Relaxed structures from a DFT study of an O vacancy near the interface of amorphous HfO2 on amorphous InGa3Zn2O8

They can include metastable forms and reference structures, such as a clean host or a free molecule. Learned potentials proposed many of the starting structures, and made any amorphous part.

A reaction's end (Ga30H2Hf40In10O159Zn20, charge +2), relaxed in r2SCAN:
261
Lattice="11 0 0 0 11 0 0 0 25.96" pbc="T T T"
O 6.42 8.098 0.031
Ga 0.871 4.801 0.226
H 7.532 3.735 0.319
O 0.662 1.355 0.382
Ga 1.805 9.307 0.563
O 4.295 10.975 0.633
O 4.563 5.694 0.714
O 0.596 7.942 0.721
O 3.482 8.444 0.874
Zn 4.777 1.865 1.023
O 10.29 5.804 0.974
In 9.798 2.422 1.15
O 7.632 9.953 1.294
Zn 7.286 0.862 1.711
O 1.865 5.478 1.684
O 7.19 5.884 1.832
In 9.758 9.812 1.86
O 0.994 10.331 1.906
Zn 7.08 8.031 1.993
Ga 1.423 1.274 2.147
O 6.23 2.639 2.118
Zn 5.734 4.576 2.146
Ga 4.486 9.793 2.099
O 3.169 2.017 2.185
Ga 0.521 6.743 2.256
O 9.069 7.808 2.344
O 0.599 3.032 2.382
O 9.322 0.829 2.48
In 3.474 6.759 2.475
O 8.892 3.692 2.584
Ga 8.913 5.569 2.594
Zn 2.668 3.829 2.725
O 5.202 8.101 2.869
O 5.758 0.073 2.982
O 1.708 7.871 3.098
O 4.251 4.92 3.389
O 3.303 10.186 3.442
O 10.618 5.783 3.57
Zn 4.047 1.002 3.745
Zn 7.553 2.83 3.665
Ga 1.471 9.658 3.738
Ga 0.2 4.06 3.917
O 1.169 0.753 4.048
O 10.322 9.646 4.001
O 8.227 6.048 4.34
In 10.086 0.799 4.534
In 9.104 7.945 4.526
Ga 6.75 10.659 4.467
O 1.931 4.263 4.569
O 7.116 8.881 4.588
Ga 5.433 7.9 4.732
O 8.011 1.002 4.925
O 3.458 6.916 4.87
O 10.26 2.961 5.045
O 6.563 3.587 5.075
Ga 3.483 5.069 5.187
O 3.678 1.969 5.29
Ga 7.212 5.193 5.568
O 1.621 9.318 5.588
O 5.896 6.449 5.712
O 5.88 0.227 5.976
In 1.897 1.242 6.039
Ga 2.761 8.035 6.143
Zn 5.056 2.908 6.195
O 4.58 8.703 6.338
O 9.751 7.915 6.484
O 10.831 0.335 6.555
Zn 0.038 9.322 6.718
Ga 7.46 1.107 6.781
Ga 10.445 3.406 6.824
O 4.089 4.545 6.853
Ga 4.742 10.387 7.129
O 1.06 2.663 7.327
O 7.93 5.195 7.286
O 10.533 5.159 7.294
O 3.029 0.011 7.402
Zn 5.663 7.222 7.425
O 6.318 2.328 7.571
O 9.091 2.312 7.573
Ga 9.118 6.621 7.636
O 2.031 7.454 7.719
O 8.335 10.752 7.768
Ga 9.944 0.629 8.225
O 7.409 7.657 8.228
Zn 0.922 5.898 8.289
O 5.797 10.426 8.612
In 7.695 3.61 8.686
O 0.388 9.858 8.672
Ga 4.209 4.674 8.797
O 4.548 6.661 8.888
Ga 7.452 9.431 8.855
Ga 2.204 10.353 8.924
Zn 1.77 2.671 9.037
O 3.773 2.874 9.147
Zn 5.471 1.541 9.184
O 10.207 6.918 9.217
Ga 2.856 7.405 9.457
O 6.014 4.629 9.603
O 2.367 5.482 9.6
O 3.479 9.189 9.568
O 1.956 0.791 9.995
Ga 10.716 8.716 10.023
O 9.922 1.029 10.056
O 7.184 2.051 10.088
O 8.943 9.356 10.129
In 6.334 6.655 10.191
O 8.87 4.172 10.449
O 6.427 8.847 10.485
O 1.344 7.875 10.599
Ga 9.559 5.885 10.683
Ga 4.869 9.899 10.687
O 4.849 0.72 10.791
O 1.135 3.16 10.776
Ga 8.312 0.936 11.016
Zn 0.498 0.475 11.174
In 3.33 2.018 11.212
O 8.156 6.878 11.191
Ga 1.847 4.833 11.408
Zn 7.223 3.481 11.548
O 3.543 4.051 11.677
O 10.982 5.346 11.691
Ga 7.953 8.819 11.688
O 5.076 6.714 11.859
O 0.078 9.633 11.86
In 10.275 3.151 12.013
O 7.705 10.692 12.224
O 4.503 9.388 12.398
O 8.354 2.113 12.508
Ga 4.742 5.088 12.504
Ga 1.14 8.079 12.493
O 2.106 6.36 12.816
O -0.001 1.315 12.866
O 2.841 0.99 12.956
O 6.235 4.14 12.973
Zn 5.685 8.078 13.188
O 1.297 3.763 13.351
O 10.589 7.443 13.405
O 7.583 8.267 13.381
Zn 10.346 10.419 13.472
Zn 3.461 10.255 13.643
O 9.709 4.214 13.801
Hf 0.242 5.552 13.858
Hf 7.424 0.828 14.081
Hf 1.592 1.998 14.111
O 2.111 8.651 14.065
O 4.281 5.263 14.348
Zn 8.925 7.5 14.514
O 5.743 2.035 14.692
Hf 3.174 6.941 14.688
O 8.898 10.682 14.762
Hf 5.699 4.025 15.021
O 4.91 7.966 14.97
O 0.459 10.726 15.08
O 8.502 2.153 15.348
O 6.106 10.634 15.278
O 1.654 5.696 15.354
O 3.075 2.515 15.514
O 3.278 10.628 15.544
O 7.286 5.087 15.584
O 10.061 5.98 15.611
O 0.487 2.1 15.826
Hf 9.095 4.131 15.774
Hf 9.937 0.842 16.126
Hf 4.61 1.015 16.102
O 7.939 7.907 16.138
Hf 1.571 9.462 16.136
Hf 6.158 8.877 16.403
O 2.699 7.673 16.597
O 10.989 8.124 16.712
O 5.402 3.923 17.014
O 10.939 4.102 17.025
Hf 0.675 6.216 17.052
Hf 1.837 2.985 17.177
O 5.461 7.192 17.539
O 5.953 1.202 17.626
O 10.079 10.396 17.552
O 8.422 4.273 17.704
Hf 9.127 8.501 17.713
Hf 6.828 5.638 17.762
O 3.485 1.848 17.9
O 9.51 1.825 17.941
O 7.475 9.694 17.906
O 2.111 10.09 17.914
O 2.17 4.826 18.014
O 4.931 9.712 17.951
Hf 3.683 8.071 18.411
O 8.244 6.845 18.639
O 1.032 1.831 18.676
Hf 5.287 2.851 18.785
Hf 10.027 3.65 18.868
O 10.752 5.754 18.888
O 1.649 7.509 18.974
Hf 6.377 10.909 19.201
Hf 10.019 0.408 19.296
Hf 2.668 0.481 19.306
O 6.003 4.815 19.37
O 10.133 8.447 19.543
O 3.82 6.468 19.686
O 6.922 2.138 19.804
Hf 1.772 5.618 19.908
O 4.636 0.904 20.001
O 3.236 9.403 20.098
O 8.82 4.512 20.245
O 0.744 10.81 20.221
O 8.312 10.787 20.152
O 0.691 3.91 20.343
O 4.167 3.413 20.408
Hf 9.467 6.515 20.37
Hf 0.981 8.771 20.477
O 9.75 2.083 20.597
O 6.124 9.71 20.969
Hf 4.751 5.29 21.118
O 2.399 1.545 21.151
O 0.434 6.813 21.25
Hf 7.706 3.165 21.309
O 8.005 7.646 21.259
Hf 0.596 2.242 21.443
O 2.663 5.563 21.743
Hf 4.369 9.005 21.843
Hf 8.075 9.57 21.804
Hf 4.24 1.952 21.947
O 6.66 4.805 21.91
O 10.204 9.49 21.935
O 5.329 7.125 22.01
O 2.283 8.458 22.175
O 6.278 1.978 22.443
O 9.226 5.744 22.366
O 4.199 10.912 22.532
O 4.281 3.898 22.88
Hf 7.255 6.54 22.862
O 0.513 3.464 23.049
Hf 1.661 6.771 23.038
O 0.376 0.932 23.229
O 8.48 3.063 23.343
O 8.587 10.746 23.543
O 7.368 8.504 23.559
Hf 9.88 4.471 23.735
Hf 10.61 10.134 23.733
O 0.24 8.163 23.917
O 3.151 1.669 24.041
O 4.344 8.876 24.017
Hf 6.985 1.927 24.378
O 5.825 5.88 24.424
O 3.149 6.31 24.373
O 0.4 5.786 24.526
Hf 1.266 2.157 24.643
Hf 3.848 10.797 24.551
O 6.074 0.136 24.663
Hf 4.168 4.417 24.749
O 8.593 6.099 24.71
O 1.89 10.222 24.937
Hf 7.486 9.771 25.162
O 5.472 2.902 25.337
Hf 4.591 7.396 25.341
O 2.316 3.805 25.437
Hf 10.188 7.305 25.389
O 10.578 3.518 25.494
O 9.564 9.33 25.529
H 7.997 4.092 25.809
O 8.189 1.443 25.941
Zn 7.079 6.036 25.924

A reaction's end (Ga30H2Hf40In10O159Zn20, charge +2), relaxed in HSE06:
261
Lattice="11 0 0 0 11 0 0 0 25.96" pbc="T T T"
Ga 0.983 4.951 0.115
H 6.135 3.05 0.177
O 0.729 1.344 0.365
O 5.87 8.709 0.44
Ga 1.764 9.378 0.54
O 4.497 5.616 0.603
O 10.343 5.929 0.674
O 0.198 8.349 0.713
O 4.046 10.915 0.71
O 3.236 8.291 0.888
O 8.102 9.808 1.136
In 9.818 2.509 1.162
Zn 7.573 0.647 1.546
Zn 4.784 1.51 1.495
Zn 7.396 7.872 1.55
O 1.747 5.57 1.691
O 7.212 5.865 1.74
O 6.066 2.827 1.909
Ga 4.651 9.571 1.928
In 9.993 9.731 1.97
O 1.124 10.389 1.988
Ga 1.387 1.277 2.143
Zn 5.57 4.768 2.06
Ga 0.18 6.832 2.179
O 9.449 0.82 2.434
O 3.099 2 2.351
O 0.552 2.97 2.417
O 9.244 7.647 2.531
O 8.764 3.647 2.586
O 5.987 0 2.671
Zn 2.615 3.867 2.695
In 3.192 6.839 2.661
Ga 8.742 5.494 2.797
O 5.028 7.922 2.917
O 1.403 7.902 3.093
O 4.129 4.982 3.38
O 10.524 5.609 3.448
O 3.463 10.023 3.428
Zn 7.277 2.847 3.495
Ga 1.573 9.661 3.777
Zn 3.63 0.838 3.92
Ga 0.19 3.996 3.936
O 1.214 0.685 4.139
O 10.189 9.7 4.099
Ga 6.699 10.672 4.332
In 10.048 0.809 4.524
O 8.142 6.05 4.473
O 1.895 4.164 4.588
In 8.984 7.999 4.6
O 7.032 8.898 4.589
Ga 5.421 7.892 4.697
O 7.953 0.973 4.878
O 3.169 6.832 4.923
O 6.45 3.559 5.037
O 10.26 2.908 5.075
Ga 3.399 5.032 5.212
O 3.577 1.88 5.433
Ga 7.066 5.151 5.612
O 1.588 9.301 5.613
O 5.736 6.408 5.694
O 5.778 0.193 5.838
In 1.777 1.226 6.169
Zn 4.98 2.873 6.205
Ga 2.679 7.995 6.204
O 4.504 8.649 6.305
O 9.682 7.911 6.52
O 10.763 0.337 6.598
Ga 7.348 1.035 6.696
Zn 10.98 9.328 6.722
Ga 10.378 3.409 6.838
O 4.035 4.507 6.871
Ga 4.676 10.358 7.038
O 7.845 5.162 7.299
O 10.469 5.162 7.283
O 0.971 2.675 7.401
Zn 5.574 7.211 7.414
O 2.976 10.947 7.424
O 6.273 2.264 7.543
O 9.026 2.334 7.575
Ga 9.059 6.581 7.632
O 8.258 10.746 7.729
O 1.981 7.414 7.779
Ga 9.822 0.675 8.202
O 7.333 7.627 8.206
Zn 0.855 5.878 8.322
O 5.749 10.39 8.505
In 7.624 3.568 8.681
O 0.392 9.782 8.684
Ga 4.166 4.637 8.812
Ga 7.396 9.403 8.811
O 4.499 6.62 8.906
Ga 2.179 10.296 8.953
Zn 1.742 2.651 9.08
Zn 5.441 1.455 9.156
O 3.742 2.838 9.171
O 10.146 6.872 9.227
Ga 2.807 7.349 9.495
O 5.974 4.605 9.606
O 2.324 5.428 9.63
O 3.431 9.13 9.624
O 1.936 0.754 10.004
O 9.854 0.989 10.03
Ga 10.679 8.671 10.008
O 7.123 2.031 10.091
O 8.903 9.319 10.089
In 6.29 6.63 10.181
O 8.828 4.146 10.444
O 6.386 8.841 10.452
O 1.286 7.809 10.622
Ga 9.512 5.853 10.697
Ga 4.816 9.839 10.711
O 4.816 0.651 10.769
O 1.075 3.128 10.8
Ga 8.269 0.942 11.017
Zn 0.434 0.448 11.125
In 3.324 1.964 11.209
O 8.105 6.86 11.165
Ga 1.817 4.768 11.441
Zn 7.2 3.483 11.532
Ga 7.917 8.824 11.645
O 3.525 3.988 11.709
O 10.929 5.31 11.72
O 5.059 6.654 11.865
O 0.051 9.598 11.862
In 10.239 3.154 12.049
O 7.686 10.692 12.217
O 4.485 9.326 12.413
O 8.334 2.116 12.504
Ga 4.716 5.036 12.528
Ga 1.111 8.04 12.498
O 10.971 1.301 12.823
O 2.098 6.323 12.825
O 2.824 0.958 12.947
O 6.253 4.151 12.985
Zn 5.688 8.024 13.175
O 1.286 3.734 13.336
O 7.576 8.265 13.337
O 10.586 7.395 13.428
Zn 10.394 10.435 13.475
Zn 3.444 10.231 13.625
O 9.716 4.185 13.875
Hf 0.255 5.512 13.881
Hf 7.434 0.822 14.087
Hf 1.546 1.946 14.091
O 2.091 8.622 14.066
O 4.331 5.236 14.388
Zn 8.922 7.495 14.454
O 5.743 2.053 14.719
Hf 3.194 6.92 14.68
O 8.949 10.707 14.744
Hf 5.809 4.041 15.029
O 4.938 7.93 14.969
O 0.575 10.856 15.069
O 6.133 10.634 15.239
O 1.702 5.658 15.349
O 8.469 2.151 15.371
O 3.008 2.398 15.514
O 3.341 10.559 15.534
O 0.366 2.273 15.739
O 7.399 5.058 15.659
O 10.142 5.925 15.664
Hf 9.212 4.07 15.873
Hf 9.962 0.888 16.105
Hf 4.62 0.99 16.097
O 8.002 7.931 16.088
Hf 1.615 9.48 16.127
Hf 6.198 8.878 16.365
O 2.728 7.665 16.581
O 0.043 8.136 16.665
O 5.472 4.001 17.045
Hf 0.748 6.226 17.034
O 0.005 4.107 17.14
Hf 1.848 2.978 17.154
O 5.549 7.205 17.54
O 10.171 10.427 17.494
O 5.994 1.219 17.584
Hf 9.186 8.565 17.626
O 8.504 4.33 17.833
Hf 6.867 5.619 17.768
O 7.541 9.744 17.816
O 3.55 1.879 17.885
O 9.581 1.876 17.911
O 4.994 9.721 17.886
O 2.206 10.048 17.907
O 2.245 4.825 17.973
Hf 3.747 8.085 18.389
O 1.103 1.721 18.559
O 8.305 6.925 18.608
Hf 5.349 2.832 18.77
O 10.838 5.785 18.881
Hf 10.097 3.69 18.962
O 1.725 7.516 18.963
Hf 10.139 0.442 19.248
Hf 6.461 10.926 19.159
Hf 2.751 0.483 19.286
O 6.183 4.753 19.446
O 10.214 8.517 19.472
O 3.891 6.421 19.603
O 7.011 2.144 19.758
Hf 1.842 5.61 19.851
O 4.715 0.919 19.968
O 3.337 9.416 20.072
O 8.408 10.797 20.084
Hf 9.538 6.679 20.233
O 0.843 10.801 20.199
O 0.824 3.871 20.268
O 4.248 3.415 20.393
Hf 1.079 8.78 20.445
O 9.896 2.105 20.501
O 9.065 4.667 20.554
O 6.204 9.69 20.851
O 2.463 1.561 21.123
Hf 4.779 5.287 21.095
O 0.443 6.822 21.247
Hf 7.65 3.31 21.252
O 8.225 7.637 21.419
Hf 0.663 2.262 21.484
O 2.727 5.539 21.661
Hf 8.132 9.675 21.783
O 5.275 7.153 21.948
Hf 4.44 9.067 21.855
Hf 4.281 1.998 21.972
O 6.701 4.941 21.968
O 10.266 9.565 21.955
O 2.355 8.463 22.091
O 6.302 2.118 22.394
O 4.362 10.957 22.557
O 4.336 3.949 22.864
Hf 7.09 6.714 22.901
Hf 1.771 6.726 23
O 8.656 2.983 23.063
O 0.593 3.477 23.062
O 0.503 0.992 23.216
O 8.159 0.018 23.364
O 7.023 8.707 23.366
O 9.046 6.118 23.567
Hf 0.081 10.056 23.677
Hf 9.903 4.334 23.882
O 0.592 8.143 23.94
O 4.281 8.867 24.039
O 3.294 1.705 24.062
Hf 7.283 1.685 24.148
O 3.258 6.276 24.308
O 0.486 5.758 24.388
O 5.977 6.089 24.548
Hf 4.011 10.817 24.598
Hf 1.384 2.166 24.673
Hf 4.231 4.446 24.765
O 6.09 0.164 24.914
O 9.621 9.502 24.865
O 1.935 10.288 24.897
Hf 10.123 7.356 25.135
Hf 7.542 9.613 25.086
O 5.829 3.087 25.198
H 8.372 4.295 25.306
O 10.762 3.511 25.518
O 2.416 3.83 25.455
Hf 4.576 7.411 25.461
O 8.141 7.548 25.576
Zn 7.518 5.593 25.775
O 8.268 1.636 25.935

A reaction's end (Ga30H2Hf40In10O159Zn20, charge +2), relaxed in HSE06:
261
Lattice="11 0 0 0 11 0 0 0 25.96" pbc="T T T"
O 6.419 8.093 0.025
Ga 0.869 4.809 0.203
H 7.515 3.748 0.316
O 0.655 1.36 0.388
Ga 1.797 9.304 0.568
O 4.3 10.973 0.628
O 4.555 5.704 0.703
O 0.596 7.936 0.709
O 3.477 8.446 0.867
Zn 4.76 1.867 1.024
O 10.287 5.812 0.959
In 9.797 2.429 1.152
O 7.641 9.957 1.272
Zn 7.287 0.864 1.692
O 1.856 5.474 1.666
O 7.191 5.884 1.827
In 9.743 9.815 1.868
O 0.97 10.324 1.905
Zn 7.074 8.03 1.985
O 6.219 2.638 2.116
Zn 5.726 4.583 2.145
Ga 4.476 9.795 2.095
Ga 1.408 1.268 2.152
O 3.151 2.014 2.186
Ga 0.516 6.734 2.242
O 0.586 3.017 2.393
O 9.062 7.819 2.353
O 9.319 0.831 2.476
In 3.464 6.761 2.457
O 8.886 3.694 2.576
Ga 8.907 5.569 2.597
Zn 2.649 3.831 2.716
O 5.185 8.103 2.865
O 5.75 0.066 2.977
O 1.705 7.863 3.078
O 4.229 4.934 3.373
O 3.281 10.189 3.421
O 10.615 5.769 3.547
Zn 4.023 0.998 3.74
Zn 7.545 2.833 3.659
Ga 1.459 9.648 3.729
Ga 0.191 4.054 3.915
O 10.299 9.651 3.999
O 1.156 0.744 4.055
O 8.235 6.054 4.343
In 10.078 0.795 4.532
In 9.079 7.958 4.525
Ga 6.738 10.661 4.46
O 1.921 4.267 4.56
O 7.099 8.884 4.574
Ga 5.418 7.898 4.724
O 8.006 0.991 4.925
O 3.454 6.92 4.868
O 10.263 2.953 5.047
O 6.557 3.605 5.063
Ga 3.465 5.079 5.173
O 3.669 1.945 5.303
Ga 7.212 5.203 5.566
O 1.6 9.295 5.57
O 5.899 6.46 5.706
O 5.873 0.221 5.969
In 1.885 1.239 6.039
Ga 2.755 8.037 6.136
Zn 5.05 2.916 6.184
O 4.569 8.706 6.322
O 9.736 7.912 6.473
O 10.812 0.331 6.554
Zn 0.029 9.32 6.718
Ga 7.442 1.099 6.774
Ga 10.441 3.403 6.823
O 4.077 4.551 6.835
Ga 4.732 10.386 7.118
O 1.043 2.638 7.33
O 7.935 5.192 7.28
O 10.534 5.153 7.288
Zn 5.658 7.228 7.42
O 3.013 10.993 7.388
O 6.318 2.328 7.562
O 9.082 2.324 7.573
Ga 9.116 6.618 7.629
O 2.037 7.448 7.71
O 8.318 10.759 7.767
Ga 9.917 0.647 8.208
O 7.402 7.658 8.219
Zn 0.913 5.912 8.283
O 5.789 10.418 8.594
In 7.684 3.614 8.684
O 0.401 9.839 8.67
Ga 4.207 4.683 8.779
Ga 7.445 9.425 8.845
O 4.54 6.667 8.886
Ga 2.201 10.354 8.922
Zn 1.776 2.669 9.036
O 3.77 2.889 9.149
Zn 5.475 1.546 9.182
O 10.196 6.909 9.212
Ga 2.848 7.406 9.448
O 6.01 4.649 9.564
O 2.364 5.482 9.594
O 3.464 9.189 9.576
O 1.958 0.793 9.992
O 9.908 1.01 10.038
Ga 10.715 8.711 10.015
O 7.177 2.068 10.093
O 8.94 9.342 10.116
In 6.322 6.655 10.189
O 8.863 4.173 10.446
O 6.419 8.847 10.471
O 1.336 7.86 10.595
Ga 9.55 5.881 10.679
Ga 4.861 9.895 10.682
O 4.833 0.713 10.771
O 1.112 3.166 10.769
Ga 8.309 0.951 11.01
Zn 0.484 0.473 11.153
In 3.332 2.013 11.205
O 8.144 6.876 11.165
Ga 1.837 4.83 11.392
Zn 7.255 3.492 11.569
O 3.523 4.037 11.685
O 10.973 5.347 11.689
Ga 7.944 8.826 11.665
O 0.081 9.624 11.848
O 5.086 6.688 11.861
In 10.291 3.153 12.031
O 7.7 10.705 12.208
O 4.509 9.386 12.39
O 8.381 2.112 12.503
Ga 4.728 5.07 12.505
Ga 1.135 8.068 12.486
O 2.1 6.352 12.812
O 0.023 1.311 12.858
O 2.856 1.001 12.951
O 6.211 4.113 12.974
Zn 5.687 8.071 13.178
O 1.283 3.759 13.352
O 10.592 7.439 13.406
O 7.586 8.272 13.352
Zn 10.373 10.427 13.468
Zn 3.455 10.25 13.63
O 9.706 4.218 13.797
Hf 0.244 5.551 13.854
Hf 7.432 0.816 14.08
Hf 1.607 2 14.107
O 2.112 8.642 14.055
O 4.281 5.257 14.348
Zn 8.922 7.513 14.495
O 5.755 2.025 14.705
Hf 3.176 6.937 14.682
O 8.909 10.685 14.748
Hf 5.691 4.013 15.025
O 4.915 7.953 14.962
O 0.459 10.706 15.093
O 8.519 2.142 15.343
O 1.654 5.703 15.348
O 6.114 10.626 15.28
O 3.085 2.509 15.513
O 3.278 10.625 15.536
O 7.281 5.065 15.588
O 10.069 5.963 15.61
O 0.504 2.083 15.82
Hf 9.096 4.123 15.77
Hf 9.947 0.831 16.123
Hf 4.617 0.999 16.102
O 7.951 7.914 16.126
Hf 1.582 9.447 16.137
Hf 6.16 8.86 16.403
O 2.712 7.671 16.59
O 10.996 8.108 16.719
O 5.408 3.911 17.021
O 10.939 4.082 17.02
Hf 0.667 6.193 17.046
Hf 1.84 2.967 17.175
O 5.473 7.175 17.534
O 5.949 1.184 17.632
O 10.062 10.384 17.551
O 8.429 4.262 17.699
Hf 9.129 8.487 17.71
Hf 6.826 5.61 17.768
O 3.487 1.834 17.894
O 9.523 1.813 17.937
O 4.934 9.688 17.946
O 7.468 9.667 17.909
O 2.118 10.074 17.912
O 2.159 4.813 18.005
Hf 3.686 8.05 18.408
O 8.249 6.827 18.631
O 1.042 1.81 18.667
Hf 5.287 2.829 18.788
Hf 10.031 3.636 18.866
O 10.757 5.734 18.889
O 1.656 7.491 18.971
Hf 6.372 10.885 19.197
Hf 10.02 0.398 19.293
Hf 2.663 0.469 19.302
O 6.008 4.786 19.375
O 10.135 8.424 19.54
O 3.817 6.437 19.671
O 6.915 2.12 19.811
Hf 1.77 5.602 19.9
O 4.629 0.892 19.997
O 3.244 9.381 20.091
O 8.312 10.77 20.142
O 8.825 4.494 20.242
O 0.746 10.789 20.207
O 0.694 3.89 20.337
O 4.167 3.398 20.407
Hf 9.466 6.502 20.362
Hf 0.983 8.753 20.465
O 9.762 2.066 20.588
O 6.126 9.702 20.969
O 2.394 1.533 21.148
Hf 4.742 5.276 21.114
O 0.437 6.801 21.242
Hf 7.688 3.168 21.305
O 8.008 7.635 21.255
Hf 0.595 2.233 21.447
O 2.66 5.558 21.735
Hf 4.369 9.002 21.841
Hf 8.079 9.558 21.796
Hf 4.236 1.939 21.94
O 6.648 4.804 21.908
O 10.201 9.485 21.928
O 5.323 7.118 21.996
O 2.283 8.448 22.16
O 6.272 1.981 22.448
O 9.215 5.732 22.359
O 4.199 10.906 22.534
Hf 7.247 6.537 22.849
O 4.271 3.885 22.873
Hf 1.661 6.769 23.026
O 0.496 3.449 23.052
O 0.373 0.923 23.235
O 8.465 3.066 23.334
O 7.361 8.496 23.544
O 8.588 10.726 23.537
Hf 9.868 4.468 23.734
Hf 10.608 10.124 23.724
O 0.249 8.161 23.911
O 3.141 1.659 24.043
O 4.341 8.875 24.012
Hf 6.973 1.935 24.379
O 5.817 5.881 24.418
O 3.148 6.309 24.365
O 0.395 5.783 24.507
Hf 1.259 2.154 24.647
Hf 3.846 10.794 24.552
O 6.083 0.139 24.666
Hf 4.161 4.42 24.733
O 8.595 6.097 24.702
O 1.896 10.223 24.95
Hf 7.486 9.758 25.146
O 5.46 2.909 25.335
Hf 4.587 7.393 25.336
O 2.311 3.805 25.423
Hf 10.193 7.302 25.378
O 10.579 3.522 25.495
O 9.56 9.315 25.515
H 7.989 4.099 25.811
O 8.188 1.481 25.938
Zn 7.08 6.038 25.916
